Relaxed crystal structures

Ba2MgH6 (P-3m1), relaxed in HSE06:
{"group": "P-3m1", "cell": {"a": 5.68, "c": 4.517}, "sites": [["Ba", "2d", "1/3", "2/3", 0.2654], ["Mg", "1a", 0, 0, 0], ["H", "6i", 0.1718, 0.8282, 0.7748]]}

MgH2 (Pbcn), relaxed in HSE06:
{"group": "Pbcn", "cell": {"a": 4.481, "b": 5.403, "c": 4.902}, "sites": [["Mg", "4c", 0, 0.3332, 0.25], ["H", "8d", 0.2714, 0.109, 0.0799]]}

MgH2 (Fd-3m), relaxed in HSE06:
{"group": "Fd-3m", "origin": 2, "cell": {"a": 8.496}, "sites": [["Mg", "16d", 0.5, 0.5, 0.5], ["H", "32e", 0.2699, 0.2699, 0.2699]]}

MgBeH4 (Cmcm), relaxed in HSE06:
{"group": "Cmcm", "cell": {"a": 4.83, "b": 7.085, "c": 6.239}, "sites": [["Mg", "4a", 0, 0, 0], ["Be", "4c", 0, 0.3557, 0.25], ["H", "8f", 0, 0.2576, 0.0556], ["H", "8g", 0.2455, 0.4742, 0.25]]}

Mg2H3(BH4) (C2), relaxed in HSE06:
{"group": "C2", "cell": {"a": 10.407, "b": 3.87, "c": 7.215, "beta": 120.04}, "sites": [["Mg", "4c", 0.3809, 0, 0.1131], ["B", "2b", 0, 0.4766, 0.5], ["H", "4c", 0.3319, 0.5046, 0.0636], ["H", "2a", 0, 0.5159, 0], ["H", "4c", 0.5401, 0.79, 0.4025], ["H", "4c", 0.3952, 0.1661, 0.3891]]}

MgH2 (I41/amd), relaxed in HSE06:
{"group": "I4_1/amd", "origin": 1, "cell": {"a": 3.788, "c": 9.399}, "sites": [["Mg", "4a", 0, 0, 0], ["H", "8e", 0, 0, 0.2103]]}

MgBeH4 (I-4), relaxed in HSE06:
{"group": "I-4", "cell": {"a": 4.578, "c": 6.473}, "sites": [["Mg", "2a", 0, 0, 0], ["Be", "2c", 0, 0.5, 0.25], ["H", "8g", 0.1758, 0.307, 0.1315]]}

MgBe2H6 (C2), relaxed in HSE06:
{"group": "C2", "cell": {"a": 8.443, "b": 4.08, "c": 4.906, "beta": 91.62}, "sites": [["Mg", "2a", 0, 0.445, 0], ["Be", "4c", 0.2634, 0.2575, 0.3524], ["H", "4c", 0.1421, 0.1651, 0.1625], ["H", "4c", 0.0836, 0.7035, 0.744], ["H", "4c", 0.2572, 0.6099, 0.3841]]}

MgH2 (Pa-3), relaxed in HSE06:
{"group": "Pa-3", "cell": {"a": 4.787}, "sites": [["Mg", "4a", 0, 0, 0], ["H", "8c", 0.3441, 0.3441, 0.3441]]}

MgBe2H6 (C2), relaxed in HSE06:
{"group": "C2", "cell": {"a": 5.757, "b": 8.377, "c": 4.418, "beta": 91.2}, "sites": [["Mg", "2a", 0, 0.254, 0], ["Be", "4c", 0.8755, 0.957, 0.2456], ["H", "2a", 0, 0.8867, 0], ["H", "2b", 0, 0.8946, 0.5], ["H", "4c", 0.8329, 0.1231, 0.2422], ["H", "4c", 0.1565, 0.3814, 0.26]]}

MgBe2H6 (C222), relaxed in HSE06:
{"group": "C222", "cell": {"a": 10.742, "b": 3.948, "c": 4.22}, "sites": [["Mg", "2a", 0, 0, 0], ["Be", "4f", 0.1824, 0, 0.5], ["H", "4k", 0.25, 0.25, 0.6798], ["H", "8l", 0.1084, 0.1895, 0.2787]]}

BeH2 (C222), relaxed in HSE06:
{"group": "C222", "cell": {"a": 9.32, "b": 3.992, "c": 3.717}, "sites": [["Be", "2a", 0, 0, 0], ["Be", "4f", 0.1688, 0, 0.5], ["H", "4k", 0.25, 0.25, 0.6862], ["H", "8l", 0.0901, 0.1963, 0.2318]]}

MgBeH4 (C2221), relaxed in HSE06:
{"group": "C222_1", "cell": {"a": 6.131, "b": 6.363, "c": 6.526}, "sites": [["Mg", "4b", 0, 0.1994, 0.25], ["Be", "4a", 0.3302, 0, 0], ["H", "8c", 0.2086, 0.998, 0.1862], ["H", "8c", 0.4631, 0.1823, 0.0008]]}

MgBe2H6 (C2/m), relaxed in HSE06:
{"group": "C2/m", "cell": {"a": 8.776, "b": 3.377, "c": 5.149, "beta": 101.81}, "sites": [["Mg", "2a", 0, 0, 0], ["Be", "4i", 0.2467, 0, 0.6536], ["H", "4i", 0.103, 0, 0.7294], ["H", "4i", 0.3886, 0, 0.8495], ["H", "4i", 0.2473, 0, 0.371]]}

MgBe2H6 (F222), relaxed in HSE06:
{"group": "F222", "cell": {"a": 8.643, "b": 4.773, "c": 10.615}, "sites": [["Mg", "4a", 0, 0, 0], ["Be", "8h", 0.25, 0.25, 0.1561], ["H", "8i", 0.25, 0.4748, 0.25], ["H", "16k", 0.113, 0.2567, 0.0848]]}
